Relaxed structures from a DFT study of the step Si-H* + AlMe3 → Si-AlMe2* + CH4 on Si(100)-(2×1), with one H on each dimer atom

They can include metastable forms, forms that only their symmetry keeps from distorting, and reference structures, such as a clean host or a free molecule. Many lattices were held, and may come from another functional. Learned potentials proposed many of the starting structures, and made any amorphous part.

A slab (24 H and 56 Si atoms), relaxed in r2SCAN+rVV10 with the first 32 atoms held:
80
Lattice="10.8715 0 0 0 10.8715 0 0 0 20" pbc="T T F"
H 0.806 0.806 4.755
H 6.239 0.804 4.75
H 1.912 1.912 4.755
H 7.35 1.914 4.75
H 3.524 3.524 4.755
H 8.957 3.522 4.75
H 4.63 4.63 4.755
H 10.068 4.632 4.75
H 0.804 6.239 4.75
H 6.242 6.242 4.755
H 7.348 7.348 4.755
H 1.914 7.35 4.75
H 3.522 8.957 4.75
H 8.959 8.959 4.755
H 4.632 10.068 4.75
H 10.066 10.066 4.755
Si 0 0 5.678
Si 5.436 0 5.678
Si 2.718 2.718 5.678
Si 8.154 2.718 5.678
Si 0 5.436 5.678
Si 5.436 5.436 5.678
Si 2.718 8.154 5.678
Si 8.154 8.154 5.678
Si 4.077 1.359 7.037
Si 9.513 1.359 7.037
Si 1.359 4.077 7.037
Si 6.795 4.077 7.037
Si 4.077 6.795 7.037
Si 9.513 6.795 7.037
Si 1.359 9.513 7.037
Si 6.795 9.513 7.037
Si 8.13 0.023 8.393
Si 5.459 2.695 8.393
Si 10.848 2.741 8.393
Si 8.177 5.412 8.393
Si 2.694 5.459 8.393
Si 0.023 8.13 8.393
Si 5.412 8.177 8.393
Si 2.741 10.848 8.393
Si 1.359 1.359 9.667
Si 4.077 4.077 9.667
Si 6.795 6.794 9.667
Si 9.512 9.512 9.667
Si 6.795 1.359 9.834
Si 9.512 4.077 9.834
Si 1.359 6.795 9.834
Si 4.077 9.512 9.834
Si 0 0 10.982
Si 2.718 2.718 10.982
Si 5.436 5.436 10.982
Si 8.154 8.153 10.982
Si 5.436 0 11.235
Si 8.153 2.718 11.235
Si 0 5.436 11.235
Si 2.718 8.153 11.235
Si 9.59 1.282 12.474
Si 3.999 1.436 12.475
Si 1.436 4 12.475
Si 6.717 4.154 12.475
Si 4.154 6.717 12.475
Si 9.435 6.872 12.475
Si 6.872 9.435 12.475
Si 1.281 9.589 12.475
Si 2.21 0.507 13.694
Si 0.507 2.21 13.694
Si 4.928 3.225 13.694
Si 3.225 4.928 13.694
Si 7.646 5.943 13.693
Si 5.943 7.646 13.693
Si 10.363 8.661 13.694
Si 8.661 10.364 13.693
H 2.588 0.13 15.088
H 0.129 2.587 15.088
H 5.306 2.847 15.088
H 2.848 5.306 15.088
H 8.023 5.565 15.088
H 5.565 8.024 15.087
H 10.741 8.284 15.088
H 8.282 10.742 15.087

A slab (24 H and 56 Si atoms), relaxed in rev-vdW-DF2 with the first 32 atoms held:
80
Lattice="10.8715 0 0 0 10.8715 0 0 0 20" pbc="T T F"
H 0.806 0.806 4.755
H 6.239 0.804 4.75
H 1.912 1.912 4.755
H 7.35 1.914 4.75
H 3.524 3.524 4.755
H 8.957 3.522 4.75
H 4.63 4.63 4.755
H 10.068 4.632 4.75
H 0.804 6.239 4.75
H 6.242 6.242 4.755
H 7.348 7.348 4.755
H 1.914 7.35 4.75
H 3.522 8.957 4.75
H 8.959 8.959 4.755
H 4.632 10.068 4.75
H 10.066 10.066 4.755
Si 0 0 5.678
Si 5.436 0 5.678
Si 2.718 2.718 5.678
Si 8.154 2.718 5.678
Si 0 5.436 5.678
Si 5.436 5.436 5.678
Si 2.718 8.154 5.678
Si 8.154 8.154 5.678
Si 4.077 1.359 7.037
Si 9.513 1.359 7.037
Si 1.359 4.077 7.037
Si 6.795 4.077 7.037
Si 4.077 6.795 7.037
Si 9.513 6.795 7.037
Si 1.359 9.513 7.037
Si 6.795 9.513 7.037
Si 8.13 0.023 8.403
Si 5.459 2.695 8.403
Si 10.848 2.741 8.403
Si 8.177 5.412 8.403
Si 2.695 5.459 8.403
Si 0.023 8.13 8.403
Si 5.412 8.177 8.403
Si 2.741 10.848 8.403
Si 1.359 1.359 9.686
Si 4.076 4.076 9.686
Si 6.795 6.795 9.686
Si 9.512 9.512 9.686
Si 6.795 1.359 9.85
Si 9.512 4.077 9.85
Si 1.359 6.795 9.85
Si 4.076 9.512 9.85
Si 0 0 11.009
Si 2.718 2.718 11.01
Si 5.436 5.436 11.009
Si 8.154 8.154 11.01
Si 5.436 0 11.258
Si 8.154 2.718 11.259
Si 0 5.436 11.258
Si 2.718 8.154 11.259
Si 9.588 1.283 12.508
Si 4.002 1.434 12.509
Si 1.434 4.002 12.509
Si 6.719 4.152 12.508
Si 4.152 6.719 12.508
Si 9.437 6.87 12.509
Si 6.87 9.437 12.509
Si 1.283 9.588 12.508
Si 2.213 0.504 13.738
Si 0.504 2.213 13.738
Si 4.931 3.222 13.738
Si 3.222 4.931 13.738
Si 7.649 5.94 13.738
Si 5.94 7.649 13.738
Si 10.367 8.658 13.738
Si 8.658 10.367 13.738
H 2.599 0.119 15.141
H 0.119 2.599 15.141
H 5.317 2.837 15.141
H 2.837 5.317 15.141
H 8.034 5.555 15.141
H 5.555 8.034 15.141
H 10.752 8.273 15.141
H 8.273 10.753 15.141

A slab (24 H and 56 Si atoms), relaxed in PBEsol with the first 32 atoms held:
80
Lattice="10.8715 0 0 0 10.8715 0 0 0 20" pbc="T T F"
H 0.806 0.806 4.755
H 6.239 0.804 4.75
H 1.912 1.912 4.755
H 7.35 1.914 4.75
H 3.524 3.524 4.755
H 8.957 3.522 4.75
H 4.63 4.63 4.755
H 10.068 4.632 4.75
H 0.804 6.239 4.75
H 6.242 6.242 4.755
H 7.348 7.348 4.755
H 1.914 7.35 4.75
H 3.522 8.957 4.75
H 8.959 8.959 4.755
H 4.632 10.068 4.75
H 10.066 10.066 4.755
Si 0 0 5.678
Si 5.436 0 5.678
Si 2.718 2.718 5.678
Si 8.154 2.718 5.678
Si 0 5.436 5.678
Si 5.436 5.436 5.678
Si 2.718 8.154 5.678
Si 8.154 8.154 5.678
Si 4.077 1.359 7.037
Si 9.513 1.359 7.037
Si 1.359 4.077 7.037
Si 6.795 4.077 7.037
Si 4.077 6.795 7.037
Si 9.513 6.795 7.037
Si 1.359 9.513 7.037
Si 6.795 9.513 7.037
Si 8.129 0.025 8.391
Si 5.461 2.693 8.391
Si 10.847 2.743 8.391
Si 8.179 5.411 8.391
Si 2.693 5.461 8.391
Si 0.025 8.129 8.391
Si 5.411 8.179 8.391
Si 2.743 10.847 8.391
Si 1.359 1.359 9.661
Si 4.076 4.076 9.661
Si 6.795 6.795 9.661
Si 9.512 9.512 9.661
Si 6.795 1.359 9.832
Si 9.512 4.076 9.832
Si 1.359 6.795 9.832
Si 4.076 9.512 9.832
Si 0 0 10.975
Si 2.718 2.718 10.978
Si 5.436 5.436 10.975
Si 8.154 8.154 10.978
Si 5.436 0 11.229
Si 8.154 2.718 11.231
Si 0 5.436 11.229
Si 2.718 8.154 11.231
Si 9.59 1.282 12.465
Si 4.001 1.435 12.466
Si 1.435 4.001 12.466
Si 6.717 4.154 12.465
Si 4.154 6.718 12.465
Si 9.436 6.871 12.466
Si 6.871 9.436 12.466
Si 1.282 9.59 12.465
Si 2.207 0.51 13.679
Si 0.51 2.207 13.679
Si 4.926 3.229 13.679
Si 3.229 4.926 13.679
Si 7.643 5.946 13.679
Si 5.946 7.643 13.679
Si 10.361 8.664 13.679
Si 8.664 10.362 13.679
H 2.583 0.133 15.089
H 0.133 2.583 15.089
H 5.302 2.853 15.089
H 2.853 5.302 15.089
H 8.019 5.569 15.089
H 5.569 8.019 15.089
H 10.738 8.289 15.089
H 8.288 10.738 15.088

A slab (1 Al, 2 C, 29 H and 56 Si atoms), relaxed in r2SCAN+rVV10 with the first 32 atoms held:
88
Lattice="10.8715 0 0 0 10.8715 0 0 0 23" pbc="T T F"
H 0.806 0.806 4.755
H 6.239 0.804 4.75
H 1.912 1.912 4.755
H 7.35 1.914 4.75
H 3.524 3.524 4.755
H 8.957 3.522 4.75
H 4.63 4.63 4.755
H 10.068 4.632 4.75
H 0.804 6.239 4.75
H 6.242 6.242 4.755
H 7.348 7.348 4.755
H 1.914 7.35 4.75
H 3.522 8.957 4.75
H 8.959 8.959 4.755
H 4.632 10.068 4.75
H 10.066 10.066 4.755
Si 0 0 5.678
Si 5.436 0 5.678
Si 2.718 2.718 5.678
Si 8.154 2.718 5.678
Si 0 5.436 5.678
Si 5.436 5.436 5.678
Si 2.718 8.154 5.678
Si 8.154 8.154 5.678
Si 4.077 1.359 7.037
Si 9.513 1.359 7.037
Si 1.359 4.077 7.037
Si 6.795 4.077 7.037
Si 4.077 6.795 7.037
Si 9.513 6.795 7.037
Si 1.359 9.513 7.037
Si 6.795 9.513 7.037
Si 8.13 0.024 8.391
Si 5.459 2.695 8.391
Si 10.849 2.741 8.392
Si 8.178 5.409 8.39
Si 2.694 5.46 8.392
Si 0.023 8.132 8.39
Si 5.412 8.177 8.391
Si 2.742 10.848 8.39
Si 1.361 1.359 9.662
Si 4.076 4.076 9.662
Si 6.795 6.792 9.657
Si 9.512 9.513 9.662
Si 6.794 1.361 9.831
Si 9.512 4.075 9.833
Si 1.359 6.798 9.83
Si 4.076 9.513 9.831
Si 0 0.002 10.973
Si 2.719 2.717 10.976
Si 5.434 5.438 10.973
Si 8.151 8.152 10.968
Si 5.436 -0.001 11.229
Si 8.155 2.714 11.234
Si 10.869 5.441 11.229
Si 2.715 8.157 11.232
Si 9.584 1.267 12.469
Si 4.001 1.435 12.473
Si 1.434 4.002 12.463
Si 6.718 4.157 12.464
Si 4.153 6.72 12.466
Si 9.434 6.88 12.466
Si 6.885 9.441 12.455
Si 1.277 9.596 12.469
Si 2.206 0.513 13.689
Si 0.501 2.214 13.676
Si 4.927 3.232 13.681
Si 3.222 4.931 13.682
Si 7.644 5.95 13.679
Si 5.944 7.656 13.673
Si 10.349 8.681 13.682
Si 8.631 10.378 13.732
H 2.576 0.137 15.086
H 0.128 2.603 15.07
H 5.308 2.867 15.079
H 2.847 5.306 15.078
H 8.017 5.573 15.076
H 5.575 8.03 15.072
H 10.743 8.283 15.068
H 5.395 0.092 15.568
Al 7.949 0.101 16.009
C 6.048 0.118 16.445
H 10.191 0.984 16.917
H 5.775 0.993 17.046
H 5.804 10.107 17.052
C 9.341 0.433 17.333
H 9.743 10.348 17.691
H 8.978 0.977 18.211

A slab (1 Al, 2 C, 29 H and 56 Si atoms), relaxed in rev-vdW-DF2 with the first 32 atoms held:
88
Lattice="10.8715 0 0 0 10.8715 0 0 0 23" pbc="T T F"
H 0.806 0.806 4.755
H 6.239 0.804 4.75
H 1.912 1.912 4.755
H 7.35 1.914 4.75
H 3.524 3.524 4.755
H 8.957 3.522 4.75
H 4.63 4.63 4.755
H 10.068 4.632 4.75
H 0.804 6.239 4.75
H 6.242 6.242 4.755
H 7.348 7.348 4.755
H 1.914 7.35 4.75
H 3.522 8.957 4.75
H 8.959 8.959 4.755
H 4.632 10.068 4.75
H 10.066 10.066 4.755
Si 0 0 5.678
Si 5.436 0 5.678
Si 2.718 2.718 5.678
Si 8.154 2.718 5.678
Si 0 5.436 5.678
Si 5.436 5.436 5.678
Si 2.718 8.154 5.678
Si 8.154 8.154 5.678
Si 4.077 1.359 7.037
Si 9.513 1.359 7.037
Si 1.359 4.077 7.037
Si 6.795 4.077 7.037
Si 4.077 6.795 7.037
Si 9.513 6.795 7.037
Si 1.359 9.513 7.037
Si 6.795 9.513 7.037
Si 8.13 0.023 8.404
Si 5.459 2.695 8.403
Si 10.85 2.741 8.404
Si 8.178 5.409 8.402
Si 2.695 5.459 8.404
Si 0.022 8.132 8.403
Si 5.413 8.177 8.403
Si 2.742 10.848 8.402
Si 1.361 1.359 9.686
Si 4.076 4.076 9.687
Si 6.796 6.792 9.681
Si 9.512 9.512 9.687
Si 6.794 1.36 9.851
Si 9.513 4.075 9.853
Si 1.359 6.797 9.85
Si 4.077 9.514 9.852
Si 0 0.002 11.009
Si 2.72 2.717 11.013
Si 5.435 5.438 11.007
Si 8.151 8.151 11.005
Si 5.437 -0.001 11.261
Si 8.155 2.713 11.263
Si 10.87 5.44 11.258
Si 2.715 8.158 11.26
Si 9.581 1.267 12.513
Si 4.003 1.433 12.516
Si 1.432 4.004 12.506
Si 6.721 4.155 12.505
Si 4.152 6.723 12.507
Si 9.438 6.878 12.509
Si 6.885 9.444 12.499
Si 1.28 9.594 12.512
Si 2.208 0.509 13.744
Si 0.497 2.217 13.731
Si 4.931 3.232 13.734
Si 3.219 4.937 13.735
Si 7.648 5.946 13.733
Si 5.943 7.659 13.726
Si 10.352 8.679 13.736
Si 8.627 10.383 13.794
H 0.119 2.613 15.136
H 5.321 2.865 15.142
H 2.837 5.32 15.141
H 8.029 5.56 15.139
H 5.564 8.036 15.135
H 10.754 8.272 15.132
H 2.585 0.125 15.151
H 5.374 0.093 15.619
Al 7.937 0.117 16.079
C 6.021 0.123 16.511
H 10.179 1.043 16.976
H 5.737 1.005 17.111
H 5.779 10.103 17.119
C 9.344 0.462 17.403
H 9.775 10.372 17.74
H 8.976 0.989 18.299

A slab (1 Al, 2 C, 29 H and 56 Si atoms), relaxed in PBEsol with the first 32 atoms held:
88
Lattice="10.8715 0 0 0 10.8715 0 0 0 23" pbc="T T F"
H 0.806 0.806 4.755
H 6.239 0.804 4.75
H 1.912 1.912 4.755
H 7.35 1.914 4.75
H 3.524 3.524 4.755
H 8.957 3.522 4.75
H 4.63 4.63 4.755
H 10.068 4.632 4.75
H 0.804 6.239 4.75
H 6.242 6.242 4.755
H 7.348 7.348 4.755
H 1.914 7.35 4.75
H 3.522 8.957 4.75
H 8.959 8.959 4.755
H 4.632 10.068 4.75
H 10.066 10.066 4.755
Si 0 0 5.678
Si 5.436 0 5.678
Si 2.718 2.718 5.678
Si 8.154 2.718 5.678
Si 0 5.436 5.678
Si 5.436 5.436 5.678
Si 2.718 8.154 5.678
Si 8.154 8.154 5.678
Si 4.077 1.359 7.037
Si 9.513 1.359 7.037
Si 1.359 4.077 7.037
Si 6.795 4.077 7.037
Si 4.077 6.795 7.037
Si 9.513 6.795 7.037
Si 1.359 9.513 7.037
Si 6.795 9.513 7.037
Si 8.128 0.025 8.391
Si 5.46 2.694 8.391
Si 10.847 2.743 8.392
Si 8.18 5.408 8.39
Si 2.692 5.461 8.391
Si 0.024 8.13 8.39
Si 5.411 8.178 8.391
Si 2.743 10.847 8.391
Si 1.36 1.359 9.661
Si 4.076 4.077 9.661
Si 6.795 6.792 9.657
Si 9.512 9.513 9.661
Si 6.794 1.361 9.831
Si 9.512 4.074 9.835
Si 1.358 6.797 9.831
Si 4.076 9.512 9.832
Si 10.869 0.002 10.976
Si 2.718 2.718 10.976
Si 5.434 5.438 10.974
Si 8.151 8.152 10.97
Si 8.155 2.713 11.235
Si 10.869 5.44 11.228
Si 2.714 8.156 11.23
Si 5.438 10.87 11.227
Si 9.58 1.264 12.473
Si 4.002 1.434 12.465
Si 1.432 4.003 12.462
Si 6.718 4.156 12.461
Si 4.151 6.721 12.464
Si 9.435 6.88 12.465
Si 6.886 9.444 12.457
Si 1.277 9.594 12.466
Si 2.205 0.514 13.677
Si 0.504 2.208 13.67
Si 4.923 3.233 13.673
Si 3.225 4.928 13.676
Si 7.64 5.952 13.672
Si 5.947 7.654 13.666
Si 10.343 8.685 13.677
Si 8.63 10.377 13.742
H 2.58 0.14 15.089
H 0.137 2.589 15.084
H 5.301 2.862 15.085
H 2.851 5.301 15.087
H 8.012 5.577 15.084
H 5.579 8.028 15.081
H 10.741 8.283 15.075
H 5.395 0.099 15.601
Al 7.96 0.095 16.035
C 6.056 0.12 16.484
H 10.189 1.036 16.927
H 5.796 1.006 17.09
H 5.811 10.103 17.098
C 9.359 0.447 17.354
H 9.798 10.362 17.697
H 8.978 0.974 18.246
